Relaxed structures from a DFT study of Mn substituting for Si at the Σ11 (113)[1-10] symmetric tilt grain boundary in fluorite CoSi2

They can include metastable forms and reference structures, such as a clean host or a free molecule. Learned potentials proposed many of the starting structures, and made any amorphous part.

A periodic cell (Co32MnSi63, net moment 2.6 μB), relaxed in r2SCAN:
96
Lattice="10.6311 0 0 0 10.6311 0 0 0 10.6311" pbc="T T T"
Si 1.327 1.328 1.328
Si 3.98 1.331 1.329
Mn 6.642 1.332 1.329
Si 9.305 1.331 1.327
Si 1.326 3.992 1.329
Si 3.977 3.992 1.33
Si 6.643 3.994 1.329
Si 9.308 3.993 1.323
Si 1.328 6.642 1.326
Si 3.982 6.647 1.33
Si 6.642 6.641 1.326
Si 9.303 6.648 1.33
Si 1.327 9.302 1.329
Si 3.978 9.293 1.324
Si 6.642 9.3 1.329
Si 9.309 9.293 1.329
Co 2.655 0 2.657
Co 5.301 2.669 2.668
Co 10.628 2.659 2.657
Co 2.651 5.319 2.659
Co 7.972 5.318 2.658
Co 0.002 7.971 2.658
Co 5.313 7.973 2.657
Co 7.98 10.622 2.665
Si 1.326 1.332 3.989
Si 3.977 1.328 3.992
Si 6.641 1.331 3.992
Si 9.307 1.325 3.991
Si 1.328 3.984 3.984
Si 3.978 3.996 3.993
Si 6.64 3.993 3.992
Si 9.3 3.989 3.987
Si 1.326 6.648 3.99
Si 3.984 6.641 3.984
Si 6.642 6.648 3.99
Si 9.301 6.644 3.985
Si 1.326 9.3 3.984
Si 3.984 9.305 3.987
Si 6.645 9.293 3.992
Si 9.304 9.3 3.991
Co 5.312 0 5.316
Co 2.652 2.659 5.317
Co 7.972 2.659 5.315
Co 5.312 5.32 5.317
Co 10.629 5.316 5.315
Co 2.656 7.974 5.314
Co 7.972 7.971 5.318
Co -0.001 10.63 5.316
Si 1.327 1.324 6.641
Si 3.982 1.333 6.646
Si 6.644 1.327 6.642
Si 9.302 1.332 6.645
Si 1.327 3.992 6.645
Si 3.985 3.985 6.64
Si 6.641 3.993 6.645
Si 9.301 3.984 6.643
Si 1.327 6.644 6.642
Si 3.982 6.647 6.645
Si 6.643 6.642 6.643
Si 9.302 6.648 6.644
Si 1.327 9.304 6.645
Si 3.985 9.3 6.644
Si 6.641 9.303 6.645
Si 9.301 9.3 6.64
Co 2.654 -0.001 7.97
Co 0.002 2.659 7.968
Co 5.313 2.66 7.972
Co 2.656 5.315 7.972
Co 7.973 5.319 7.969
Co 5.312 7.97 7.97
Co 10.629 7.974 7.973
Co 7.973 10.629 7.972
Si 1.327 1.332 9.299
Si 3.978 1.325 9.293
Si 6.643 1.331 9.297
Si 9.309 1.328 9.291
Si 1.325 3.985 9.3
Si 3.984 3.99 9.302
Si 6.646 3.992 9.292
Si 9.306 3.995 9.296
Si 1.327 6.647 9.3
Si 3.986 6.643 9.3
Si 6.642 6.647 9.3
Si 9.3 6.641 9.299
Si 1.33 9.299 9.299
Si 3.981 9.301 9.298
Si 6.64 9.293 9.293
Si 9.3 9.304 9.302
Co 0.001 -0.001 10.628
Co 2.655 2.66 10.629
Co 7.983 2.669 10.618
Co 0 5.319 10.629
Co 5.312 5.314 10.629
Co 2.654 7.971 10.629
Co 7.972 7.973 10.629
Co 5.306 10.623 10.621

A periodic cell (Co60MnSi119, net moment 2.3 μB), relaxed in r2SCAN with the first 26 atoms held:
180
Lattice="9.3966 6.233 0 -5.638 6.233 0 0 0 24.167" pbc="T T T"
Si -1.751 3.025 0.036
Si 1.753 2.995 0.038
Si 3.632 9.229 0.038
Si 0.128 9.258 0.036
Si -3.774 4.719 1.103
Si 3.744 4.719 1.103
Si 0.012 4.784 1.135
Si 1.891 11.017 1.135
Si -1.89 6.442 1.382
Si 5.627 6.442 1.382
Si 0.009 0.153 1.489
Si 1.889 6.386 1.489
Si 1.903 6.186 22.574
Si 3.783 12.419 22.574
Si -1.891 6.326 22.694
Si 5.626 6.326 22.694
Co -0.003 2.228 22.853
Co 1.876 8.461 22.853
Si -3.765 4.527 23.04
Si 3.752 4.527 23.04
Si -0.001 4.692 23.037
Si 1.878 10.925 23.037
Co -3.831 6.83 24.094
Co 3.687 6.83 24.094
Co 0.06 6.886 24.142
Co 7.578 6.886 24.142
Co -1.873 4.11 2.032
Co 5.644 4.114 2.036
Co 1.869 4.047 2.057
Co 3.749 10.281 2.058
Si 1.88 1.768 2.289
Si 0 8.035 2.287
Si 3.764 8.002 2.291
Si 7.516 8.034 2.29
Si -0.014 3.495 3.295
Si 3.767 3.5 3.285
Si 1.867 9.731 3.298
Si 5.648 9.728 3.281
Co -1.878 7.448 3.449
Co -0.003 1.216 3.488
Co 1.879 7.45 3.481
Co 5.643 7.446 3.459
Si -1.879 5.206 4.053
Si 1.881 5.197 4.051
Si 5.638 5.202 4.065
Si 3.755 11.429 4.054
Si -3.751 6.892 4.736
Si -0.008 6.896 4.736
Si 3.764 6.889 4.732
Si 7.511 6.9 4.755
Co -3.755 4.639 5.256
Co -0.002 4.642 5.262
Co 3.758 4.639 5.271
Co 1.875 10.874 5.276
Si -1.875 8.561 5.546
Si -0.004 2.336 5.562
Si 1.878 8.565 5.555
Si 5.639 8.564 5.555
Si 1.869 4.077 6.45
Si 3.767 10.298 6.439
Si -1.881 4.077 6.451
Si 5.633 4.062 6.469
Co 1.886 1.767 6.742
Co -0.002 7.994 6.742
Co 3.755 7.983 6.745
Co 7.513 8.009 6.781
Si 3.74 5.748 7.262
Si -3.752 5.755 7.253
Si -0.003 5.751 7.251
Si 7.524 5.756 7.251
Si 0.012 1.216 7.96
Si -1.874 7.45 7.989
Si 1.865 7.446 7.981
Si 5.63 7.443 7.968
Co -1.871 5.215 8.514
Co 1.833 5.208 8.535
Co 5.63 5.195 8.536
Co 3.784 11.435 8.509
Si -1.881 2.932 8.749
Si 1.897 2.886 8.697
Si -0.008 9.049 8.747
Si 3.756 9.116 8.687
Si 3.744 4.679 9.644
Si 1.879 10.887 9.595
Si -0.087 4.648 9.728
Si -3.652 4.671 9.746
Co 0.039 2.35 10.009
Co -1.916 8.605 9.998
Co 1.919 8.625 9.983
Co 5.606 8.581 10.017
Si -0.015 0.085 10.505
Si 5.656 6.321 10.522
Si 1.702 6.384 10.548
Si -1.791 6.253 10.619
Co 1.869 4.061 10.811
Co 3.77 10.285 10.796
Si 1.913 1.588 10.957
Mn 5.643 3.909 10.981
Si 3.719 7.813 10.952
Si 7.526 7.986 10.963
Co 7.53 5.656 12.018
Si 0.129 3.24 12.137
Si 3.661 3.228 12.143
Co -3.827 5.615 12.068
Co 0.071 5.626 12.064
Co 3.776 5.59 12.079
Si 1.987 9.495 12.143
Si 5.504 9.478 12.133
Si 0.018 7.873 12.831
Si 1.872 1.447 13.223
Si 3.757 7.676 13.213
Si 7.524 7.756 13.191
Si -1.835 6.051 13.449
Si 5.652 6.045 13.518
Si 1.857 6.093 13.545
Si 3.737 12.316 13.56
Co 0.012 2.185 14.142
Co -1.854 8.34 14.08
Co 1.869 8.395 14.094
Co 5.626 8.388 14.122
Si 3.755 4.434 14.379
Si -3.747 4.467 14.366
Si -0.004 4.487 14.353
Si 1.883 10.682 14.396
Si -0.004 8.936 15.305
Si 1.909 2.741 15.36
Si -1.884 2.758 15.358
Si 3.752 8.976 15.363
Co -1.879 5.036 15.535
Co 5.639 5.01 15.548
Co 1.885 5.016 15.555
Co 3.759 11.254 15.562
Si 0.007 1.043 16.133
Si -1.865 7.275 16.115
Si 1.866 7.271 16.101
Si 5.634 7.266 16.129
Si -3.752 5.579 16.82
Si 0.002 5.586 16.794
Si 3.764 5.573 16.822
Si 7.513 5.589 16.808
Co 1.893 1.603 17.335
Co 0.002 7.837 17.331
Co 3.75 7.83 17.33
Co 7.516 7.842 17.331
Si -1.884 3.919 17.628
Si 1.885 3.909 17.632
Si 5.634 3.902 17.62
Si 3.765 10.14 17.634
Si 0.005 2.182 18.507
Si -1.871 8.409 18.521
Si 1.877 8.415 18.508
Si 5.634 8.407 18.517
Co -3.757 4.474 18.846
Co 0.002 4.493 18.803
Co 3.761 4.474 18.846
Co 1.881 10.724 18.807
Si -3.763 6.733 19.33
Si 0.008 6.736 19.328
Si 3.75 6.732 19.329
Si 7.524 6.737 19.328
Si -1.872 5.048 20.035
Si 1.876 5.048 20.032
Si 5.645 5.046 20.032
Si 3.755 11.281 20.033
Co 0.002 1.066 20.587
Co -1.876 7.286 20.588
Co 1.879 7.298 20.589
Co 5.64 7.286 20.586
Si 3.765 3.344 20.823
Si -0.007 3.383 20.756
Si 1.872 9.614 20.758
Si 5.644 9.577 20.822
Si 1.951 1.623 21.762
Si -0.079 7.878 21.781
Si 3.83 7.856 21.761
Si 7.439 7.877 21.778
Co 1.85 3.908 22.08
Co -1.854 3.958 22.095
Co 5.663 3.96 22.096
Co 3.729 10.14 22.081

A periodic cell (Co60MnSi119, net moment 2.4 μB), relaxed in r2SCAN with the first 26 atoms held:
180
Lattice="9.3966 6.233 0 -5.638 6.233 0 0 0 24.167" pbc="T T T"
Si -1.751 3.025 0.036
Si 1.753 2.995 0.038
Si 3.632 9.229 0.038
Si 0.128 9.258 0.036
Si -3.774 4.719 1.103
Si 3.744 4.719 1.103
Si 0.012 4.784 1.135
Si 1.891 11.017 1.135
Si -1.89 6.442 1.382
Si 5.627 6.442 1.382
Si 0.009 0.153 1.489
Si 1.889 6.386 1.489
Si 1.903 6.186 22.574
Si 3.783 12.419 22.574
Si -1.891 6.326 22.694
Si 5.626 6.326 22.694
Co -0.003 2.228 22.853
Co 1.876 8.461 22.853
Si -3.765 4.527 23.04
Si 3.752 4.527 23.04
Si -0.001 4.692 23.037
Si 1.878 10.925 23.037
Co -3.831 6.83 24.094
Co 3.687 6.83 24.094
Co 0.06 6.886 24.142
Co 7.578 6.886 24.142
Co -1.873 4.109 2.033
Co 5.644 4.109 2.033
Co 1.869 4.044 2.056
Co 3.749 10.278 2.056
Si 1.882 1.765 2.292
Si -0.001 8.031 2.289
Si 3.762 7.999 2.292
Si 7.517 8.031 2.289
Si -0.013 3.49 3.296
Si 3.768 3.488 3.28
Si 1.867 9.721 3.293
Si 5.648 9.721 3.279
Co -0.003 1.211 3.487
Co -1.875 7.439 3.455
Co 1.877 7.443 3.485
Co 5.643 7.439 3.456
Si -1.877 5.195 4.059
Si 1.878 5.187 4.053
Si 5.638 5.193 4.063
Si 3.759 11.422 4.053
Si -3.752 6.876 4.73
Si -0.006 6.886 4.748
Si 3.764 6.874 4.727
Si 7.511 6.887 4.751
Co -3.756 4.624 5.258
Co -0.001 4.631 5.27
Co 3.758 4.623 5.26
Co 1.878 10.863 5.265
Si -0.003 2.322 5.56
Si -1.872 8.55 5.552
Si 5.641 8.548 5.554
Si 1.874 8.557 5.559
Si 1.878 4.051 6.443
Si 3.76 10.282 6.435
Si 5.636 4.043 6.457
Si -1.881 4.059 6.451
Co 1.885 1.741 6.735
Co 3.754 7.967 6.734
Co 0 7.987 6.766
Co 7.515 7.992 6.774
Si -3.767 5.729 7.26
Si 0.011 5.73 7.268
Si 3.746 5.724 7.259
Si 7.524 5.733 7.254
Si 0.006 1.187 7.958
Si -1.871 7.416 7.966
Si 1.87 7.406 7.963
Si 5.63 7.416 7.965
Co -1.878 5.186 8.517
Co 1.873 5.162 8.529
Co 5.637 5.169 8.502
Co 3.754 11.403 8.511
Si 1.902 2.843 8.688
Si -1.882 2.901 8.746
Si 3.754 9.082 8.679
Si -0.001 9.074 8.805
Si -3.677 4.622 9.717
Si -0.071 4.629 9.71
Si 3.838 4.576 9.679
Si 1.807 10.817 9.653
Co 0.031 2.331 10.004
Co -1.879 8.471 10.024
Co 1.902 8.515 10.002
Co 5.609 8.54 10.007
Si -0.039 0.051 10.505
Si 1.816 6.29 10.55
Si -1.835 6.163 10.64
Si 5.657 6.171 10.563
Co 1.912 3.998 10.771
Co 3.739 10.241 10.763
Si 1.885 1.53 10.939
Si 3.766 7.76 10.94
Si 7.514 7.951 10.955
Si 0.013 8.032 11.321
Co 0.072 5.64 11.982
Co 7.536 5.674 12.017
Si 3.631 3.211 12.076
Si 0.138 3.25 12.115
Co -3.835 5.613 12.054
Co 3.78 5.613 12.069
Si 2.018 9.47 12.072
Si 5.503 9.482 12.109
Si 1.914 1.487 13.213
Mn 5.647 3.804 13.169
Si 3.705 7.734 13.21
Si 7.542 7.803 13.186
Si -1.799 6.105 13.451
Si 1.794 6.164 13.55
Si 5.648 6.195 13.526
Si 3.757 12.355 13.564
Co 0.036 2.205 14.134
Co -1.846 8.433 14.096
Co 5.614 8.423 14.115
Co 1.849 8.473 14.115
Si -3.73 4.508 14.337
Si -0.006 4.505 14.33
Si 3.675 4.54 14.389
Si 1.944 10.764 14.434
Si -1.878 2.784 15.353
Si 1.921 2.765 15.36
Si -0.01 8.919 15.389
Si 3.74 9.003 15.362
Co 5.631 5.042 15.521
Co -1.866 5.06 15.523
Co 1.852 5.045 15.562
Co 3.783 11.28 15.572
Si 0.013 1.067 16.131
Si -1.864 7.297 16.103
Si 1.858 7.296 16.099
Si 5.633 7.29 16.128
Si -3.736 5.599 16.822
Si -0.009 5.6 16.811
Si 3.76 5.595 16.822
Si 7.51 5.611 16.81
Co 1.898 1.621 17.329
Co 3.747 7.846 17.32
Co 7.515 7.858 17.323
Co 0 7.838 17.368
Si -1.881 3.935 17.627
Si 1.877 3.925 17.634
Si 5.632 3.921 17.619
Si 3.772 10.154 17.638
Si 0.007 2.193 18.505
Si -1.875 8.418 18.534
Si 1.881 8.423 18.519
Si 5.633 8.421 18.515
Co -3.753 4.488 18.845
Co -0.001 4.502 18.813
Co 3.762 4.487 18.839
Co 1.879 10.735 18.801
Si -3.762 6.746 19.326
Si 0.006 6.74 19.349
Si 3.751 6.746 19.327
Si 7.525 6.749 19.324
Si -1.873 5.056 20.043
Si 1.879 5.054 20.035
Si 5.645 5.055 20.035
Si 3.754 11.289 20.032
Co 0.002 1.071 20.585
Co -1.881 7.293 20.596
Co 1.883 7.303 20.593
Co 5.64 7.293 20.582
Si -0.008 3.386 20.759
Si 3.764 3.353 20.82
Si 1.873 9.622 20.756
Si 5.644 9.584 20.82
Si 1.95 1.625 21.767
Si -0.079 7.88 21.783
Si 3.832 7.858 21.762
Si 7.439 7.879 21.778
Co 1.849 3.91 22.08
Co -1.855 3.959 22.096
Co 5.663 3.962 22.094
Co 3.729 10.143 22.079

A periodic cell (Co60MnSi119, net moment 3.8 μB), relaxed in r2SCAN with the first 26 atoms held:
180
Lattice="9.3966 6.233 0 -5.638 6.233 0 0 0 24.167" pbc="T T T"
Si -1.751 3.025 0.036
Si 1.753 2.995 0.038
Si 3.632 9.229 0.038
Si 0.128 9.258 0.036
Si -3.774 4.719 1.103
Si 3.744 4.719 1.103
Si 0.012 4.784 1.135
Si 1.891 11.017 1.135
Si -1.89 6.442 1.382
Si 5.627 6.442 1.382
Si 0.009 0.153 1.489
Si 1.889 6.386 1.489
Si 1.903 6.186 22.574
Si 3.783 12.419 22.574
Si -1.891 6.326 22.694
Si 5.626 6.326 22.694
Co -0.003 2.228 22.853
Co 1.876 8.461 22.853
Si -3.765 4.527 23.04
Si 3.752 4.527 23.04
Si -0.001 4.692 23.037
Si 1.878 10.925 23.037
Co -3.831 6.83 24.094
Co 3.687 6.83 24.094
Co 0.06 6.886 24.142
Co 7.578 6.886 24.142
Co -1.873 4.106 2.033
Co 5.645 4.107 2.034
Co 1.87 4.044 2.056
Co 3.748 10.276 2.057
Si 1.882 1.764 2.293
Si -0.001 8.03 2.29
Si 3.761 7.996 2.295
Si 7.515 8.029 2.291
Si -0.011 3.485 3.296
Si 3.768 3.483 3.279
Si 1.867 9.718 3.297
Si 5.647 9.716 3.28
Co -0.004 1.205 3.487
Co -1.874 7.433 3.455
Co 1.875 7.439 3.488
Co 5.642 7.433 3.459
Si -1.877 5.186 4.062
Si 1.876 5.18 4.059
Si 5.638 5.189 4.064
Si 3.755 11.413 4.056
Si -3.753 6.863 4.72
Si 3.762 6.866 4.728
Si -0.007 6.877 4.75
Si 7.512 6.878 4.751
Co -3.758 4.613 5.262
Co -0.002 4.621 5.275
Co 3.758 4.613 5.263
Co 1.875 10.855 5.276
Si -0.005 2.313 5.561
Si -1.873 8.538 5.553
Si 1.87 8.545 5.564
Si 5.643 8.537 5.556
Si 1.879 4.025 6.449
Si 3.759 10.273 6.443
Si -1.883 4.041 6.455
Si 5.633 4.04 6.455
Co 1.881 1.717 6.721
Co 3.755 7.958 6.737
Co -0.007 7.97 6.779
Co 7.519 7.973 6.777
Si -3.761 5.709 7.264
Si 0.009 5.713 7.271
Si 3.746 5.712 7.26
Si 7.525 5.717 7.277
Si 0.016 1.163 7.967
Si -1.896 7.394 7.974
Si 1.88 7.393 7.964
Si 5.63 7.399 7.962
Co 1.881 5.129 8.534
Co -1.879 5.16 8.529
Co 5.625 5.157 8.528
Co 3.77 11.39 8.531
Si 1.884 2.788 8.701
Si -1.875 2.871 8.749
Si -0.023 9.099 8.75
Si 3.762 9.071 8.684
Si 3.823 4.548 9.694
Si -3.678 4.585 9.718
Si -0.073 4.595 9.698
Si 1.812 10.847 9.691
Co 0.047 2.288 10.01
Co -1.936 8.46 10.04
Co 1.895 8.549 10.002
Co 5.613 8.496 10.013
Si 0.052 0.055 10.541
Si 1.868 6.255 10.496
Si 5.632 6.131 10.62
Si -1.918 6.157 10.635
Co 1.877 3.929 10.799
Co 3.752 10.227 10.77
Si 0.002 7.875 10.933
Si 7.52 7.875 10.924
Si 3.753 7.774 10.959
Si 1.876 1.616 11.396
Si 3.867 3.238 12.042
Si -0.137 3.273 12.033
Co -3.829 5.592 12.023
Co 0.045 5.648 12.023
Co 7.581 5.671 12.019
Co 3.713 5.582 12.071
Si 1.991 9.503 12.11
Si 5.539 9.452 12.103
Si 3.763 7.738 13.219
Si -0.035 7.8 13.183
Si 7.565 7.793 13.179
Mn 1.87 3.813 13.281
Si 5.672 6.077 13.476
Si -5.562 6.191 13.548
Si -1.988 6.158 13.46
Si 1.859 6.225 13.599
Co 0.041 2.282 14.089
Co 5.657 8.394 14.108
Co -1.926 8.464 14.078
Co 1.869 8.467 14.128
Si -3.769 4.491 14.319
Si 1.914 10.775 14.337
Si 3.851 4.54 14.418
Si -0.123 4.604 14.366
Si -1.866 2.79 15.342
Si 1.883 2.681 15.412
Si -0.029 9.018 15.353
Si 3.777 9.027 15.361
Co 1.871 5.044 15.541
Co -1.928 5.077 15.533
Co 3.78 11.305 15.545
Co 5.669 5.066 15.553
Si 0.014 1.086 16.081
Si -1.899 7.313 16.094
Si 1.878 7.303 16.13
Si 5.648 7.311 16.136
Si -3.764 5.606 16.839
Si -0.013 5.619 16.8
Si 3.76 5.61 16.828
Si 7.536 5.625 16.805
Co -0.013 7.864 17.313
Co 3.759 7.863 17.33
Co 7.536 7.879 17.314
Co 1.879 1.616 17.372
Si -1.895 3.948 17.625
Si 1.88 3.931 17.626
Si 5.642 3.94 17.632
Si 3.768 10.171 17.628
Si 0.001 2.201 18.523
Si -1.876 8.426 18.53
Si 1.873 8.435 18.506
Si 5.648 8.429 18.515
Co -0.003 4.514 18.799
Co 3.758 4.494 18.839
Co 1.885 10.746 18.805
Co -3.759 4.493 18.853
Si -3.768 6.744 19.349
Si 0.004 6.758 19.323
Si 3.751 6.753 19.327
Si 7.528 6.759 19.316
Si -1.871 5.062 20.041
Si 1.873 5.062 20.031
Si 5.645 5.061 20.035
Si 3.753 11.294 20.041
Co -0.005 1.076 20.594
Co -1.875 7.296 20.593
Co 1.878 7.31 20.584
Co 5.643 7.295 20.582
Si -0.008 3.395 20.755
Si 3.764 3.357 20.819
Si 1.874 9.627 20.755
Si 5.643 9.585 20.822
Si 1.952 1.627 21.767
Si -0.078 7.882 21.782
Si 3.83 7.858 21.759
Si 7.436 7.881 21.784
Co 1.849 3.912 22.078
Co -1.854 3.962 22.094
Co 5.664 3.964 22.092
Co 3.729 10.141 22.082

A periodic cell (Co60MnSi119, net moment 4.6 μB), relaxed in r2SCAN with the first 26 atoms held:
180
Lattice="9.3966 6.233 0 -5.638 6.233 0 0 0 24.167" pbc="T T T"
Si -1.751 3.025 0.036
Si 1.753 2.995 0.038
Si 3.632 9.229 0.038
Si 0.128 9.258 0.036
Si -3.774 4.719 1.103
Si 3.744 4.719 1.103
Si 0.012 4.784 1.135
Si 1.891 11.017 1.135
Si -1.89 6.442 1.382
Si 5.627 6.442 1.382
Si 0.009 0.153 1.489
Si 1.889 6.386 1.489
Si 1.903 6.186 22.574
Si 3.783 12.419 22.574
Si -1.891 6.326 22.694
Si 5.626 6.326 22.694
Co -0.003 2.228 22.853
Co 1.876 8.461 22.853
Si -3.765 4.527 23.04
Si 3.752 4.527 23.04
Si -0.001 4.692 23.037
Si 1.878 10.925 23.037
Co -3.831 6.83 24.094
Co 3.687 6.83 24.094
Co 0.06 6.886 24.142
Co 7.578 6.886 24.142
Co -1.873 4.109 2.031
Co 5.644 4.109 2.031
Co 1.869 4.045 2.052
Co 3.75 10.278 2.053
Si 1.881 1.766 2.288
Si 0 8.031 2.285
Si 3.763 8 2.289
Si 7.516 8.032 2.287
Si -0.013 3.49 3.289
Si 3.767 3.486 3.269
Si 1.868 9.721 3.285
Si 5.648 9.723 3.277
Co -1.876 7.441 3.45
Co -0.005 1.214 3.483
Co 1.879 7.447 3.482
Co 5.643 7.443 3.453
Si 1.874 5.192 4.044
Si 3.761 11.426 4.046
Si -1.878 5.198 4.054
Si 5.64 5.2 4.053
Si -3.754 6.881 4.722
Si -0.006 6.888 4.736
Si 3.766 6.879 4.726
Si 7.51 6.891 4.751
Co 3.754 4.626 5.238
Co -3.757 4.63 5.251
Co -0.003 4.635 5.258
Co 1.883 10.867 5.25
Si -1.874 8.555 5.543
Si -0.009 2.33 5.554
Si 1.88 8.562 5.553
Si 5.641 8.554 5.555
Si 5.635 4.049 6.417
Si -1.882 4.067 6.443
Si 1.88 4.059 6.427
Si 3.759 10.291 6.429
Co 1.877 1.75 6.723
Co 3.761 7.976 6.732
Co 0.002 7.987 6.754
Co 7.512 8 6.769
Si -3.766 5.74 7.247
Si 0.015 5.738 7.249
Si 3.748 5.728 7.242
Si 7.523 5.74 7.247
Si 0 1.198 7.947
Si -1.884 7.44 7.947
Si 1.885 7.42 7.951
Si 5.634 7.42 8.005
Co 5.632 5.149 8.434
Co -1.871 5.214 8.497
Co 1.876 5.171 8.506
Co 3.757 11.421 8.503
Si -1.882 2.922 8.735
Si 1.887 2.859 8.676
Si -0.004 9.119 8.734
Si 3.758 9.111 8.67
Si -3.676 4.649 9.694
Si -0.08 4.623 9.683
Si 3.851 4.618 9.73
Si 1.79 10.872 9.709
Co 0.016 2.331 9.993
Co -1.908 8.51 10.012
Co 1.916 8.561 9.994
Co 5.619 8.632 9.984
Si -0.035 0.061 10.491
Si 1.851 6.287 10.493
Si -1.865 6.163 10.615
Mn 5.655 6.119 10.704
Co 1.86 3.998 10.755
Co 3.77 10.254 10.762
Si 3.786 7.768 10.921
Si 7.493 7.93 10.932
Si 1.871 1.556 10.95
Si 0.01 7.954 10.952
Co 0.056 5.644 12.018
Si 0.1 3.249 12.118
Si 3.615 3.22 12.117
Co -3.821 5.609 12.073
Co 3.587 5.571 12.115
Co 7.698 5.618 12.099
Si 2.045 9.47 12.122
Si 5.51 9.457 12.117
Si 1.864 1.48 13.22
Si 3.741 7.697 13.21
Si 0.013 7.772 13.185
Si 7.535 7.761 13.183
Si 5.649 6.015 13.421
Si -1.874 6.046 13.471
Si 1.845 6.114 13.609
Si 3.773 12.347 13.622
Co 0.01 2.217 14.149
Co -1.888 8.376 14.118
Co 1.885 8.444 14.149
Co 5.63 8.372 14.116
Si -3.756 4.448 14.374
Si -0.009 4.492 14.374
Si 3.743 4.458 14.376
Si 1.891 10.727 14.376
Si -1.893 2.759 15.361
Si 1.894 2.765 15.382
Si -0.015 9.001 15.359
Si 3.771 8.992 15.376
Co -1.886 5.042 15.543
Co 5.63 5.048 15.527
Co 1.869 5.038 15.591
Co 3.776 11.268 15.596
Si 0 1.059 16.138
Si -1.882 7.287 16.14
Si 1.881 7.293 16.139
Si 5.636 7.288 16.14
Si -3.745 5.591 16.844
Si -0.015 5.607 16.819
Si 3.764 5.589 16.83
Si 7.509 5.601 16.805
Co 1.882 1.614 17.35
Co -0.003 7.861 17.336
Co 7.515 7.852 17.34
Co 3.76 7.843 17.351
Si -1.886 3.925 17.635
Si 1.881 3.919 17.65
Si 5.632 3.935 17.628
Si 3.766 10.147 17.65
Si -0.001 2.192 18.518
Si -1.877 8.42 18.53
Si 1.878 8.425 18.518
Si 5.641 8.418 18.529
Co -0.004 4.502 18.817
Co 1.878 10.735 18.811
Co -3.754 4.482 18.86
Co 3.761 4.484 18.853
Si -3.767 6.74 19.34
Si 0.007 6.747 19.331
Si 3.75 6.74 19.341
Si 7.524 6.744 19.334
Si -1.873 5.055 20.046
Si 1.874 5.055 20.038
Si 5.645 5.054 20.04
Si 3.754 11.287 20.038
Co -0.001 1.07 20.593
Co -1.877 7.292 20.592
Co 1.879 7.304 20.593
Co 5.641 7.29 20.592
Si 3.765 3.349 20.826
Si -0.008 3.386 20.763
Si 1.871 9.621 20.76
Si 5.645 9.579 20.83
Si 1.951 1.624 21.766
Si -0.079 7.88 21.783
Si 3.83 7.857 21.767
Si 7.438 7.878 21.785
Co 1.85 3.909 22.081
Co -1.854 3.959 22.099
Co 5.663 3.961 22.096
Co 3.729 10.142 22.082
